Relaxed point defects in MgTe (P63/mmc)

Each is one defect in a periodic cell, named by the atoms that it adds and removes. Nearby atoms may have rearranged, and its site needn't be the most stable one. Unless it was free, the lattice is the bulk crystal's, which may come from another functional.

One Mg vacancy (Mg47Te48, charge -2), relaxed in r2SCAN:
95
Lattice="0 0 13.7247 12.6291 7.2914 0 0 14.5828 0" pbc="T T T"
Mg 2.067 3.574 0.002
Mg 0 7.29 0
Mg 4.21 7.29 0.001
Mg 8.5 7.292 0.001
Mg 6.316 10.936 0.001
Mg 10.566 10.867 -0.001
Mg 2.064 11.004 0.002
Mg 4.129 14.58 -0.001
Mg 8.42 14.582 0
Mg 6.315 18.227 0.001
Mg 10.564 18.298 -0.001
Te 2.104 6.076 1.708
Te 6.313 6.073 1.708
Te -0.001 9.724 1.725
Te 4.212 9.719 1.709
Te 8.424 9.719 1.727
Te 6.315 13.365 1.708
Te 10.524 13.368 1.708
Te 4.207 17.009 1.727
Te 8.418 17.012 1.708
Te -0.001 2.475 1.751
Te 10.484 6.053 1.75
Te 2.143 13.343 1.751
Mg 0.002 14.582 3.191
Mg 2.056 3.642 3.423
Mg 8.447 7.248 3.423
Mg 0 7.3 3.422
Mg 4.21 7.29 3.419
Mg 6.325 10.931 3.423
Mg 10.577 10.935 3.422
Mg 2.129 10.979 3.423
Mg 4.184 14.536 3.422
Mg 8.42 14.582 3.419
Mg 6.307 18.222 3.423
Mg 10.5 18.273 3.422
Te 4.2 4.861 5.137
Te 2.114 8.514 5.137
Te 6.321 8.493 5.135
Te 10.539 8.498 5.143
Te 0.003 12.166 5.142
Te 8.434 12.153 5.136
Te 2.094 15.788 5.141
Te 6.311 15.783 5.136
Te 10.518 15.808 5.135
Te 0.001 4.896 5.188
Te 4.242 12.132 5.188
Te 8.39 19.425 5.188
Mg 2.094 3.625 6.863
Mg 0 7.29 6.863
Mg 4.21 7.29 6.863
Mg 8.443 7.292 6.863
Mg 6.315 10.936 6.863
Mg 10.537 10.916 6.862
Mg 2.093 10.955 6.863
Mg 0.001 14.581 6.863
Mg 4.187 14.58 6.863
Mg 8.42 14.581 6.861
Mg 6.315 18.226 6.862
Mg 10.536 18.248 6.862
Te 4.24 2.447 8.537
Te -0.001 9.684 8.537
Te 8.387 9.74 8.537
Te 0 2.414 8.583
Te 2.112 6.065 8.59
Te 6.318 6.086 8.589
Te 10.536 6.083 8.584
Te 4.196 9.718 8.588
Te 2.091 13.372 8.583
Te 6.309 13.378 8.591
Te 10.515 13.356 8.588
Te 8.431 17.01 8.588
Mg 2.13 3.599 10.303
Mg 0 7.279 10.303
Mg 4.21 7.29 10.306
Mg 8.446 7.335 10.303
Mg 2.053 10.936 10.303
Mg 6.305 10.941 10.303
Mg 10.501 10.892 10.302
Mg 4.183 14.623 10.303
Mg 8.42 14.582 10.307
Mg 6.323 18.231 10.302
Mg 10.574 18.229 10.303
Mg 0 14.581 10.535
Te 0.002 4.856 11.999
Te 4.213 4.859 12.017
Te 2.106 8.502 12.017
Te 6.314 8.507 12.017
Te 10.486 8.529 11.974
Te 0.001 12.106 11.974
Te 4.208 12.15 12
Te 8.419 12.153 12.017
Te 2.145 15.819 11.975
Te 6.317 15.798 12.017
Te 10.526 15.795 12.017
Te 8.423 19.444 11.999
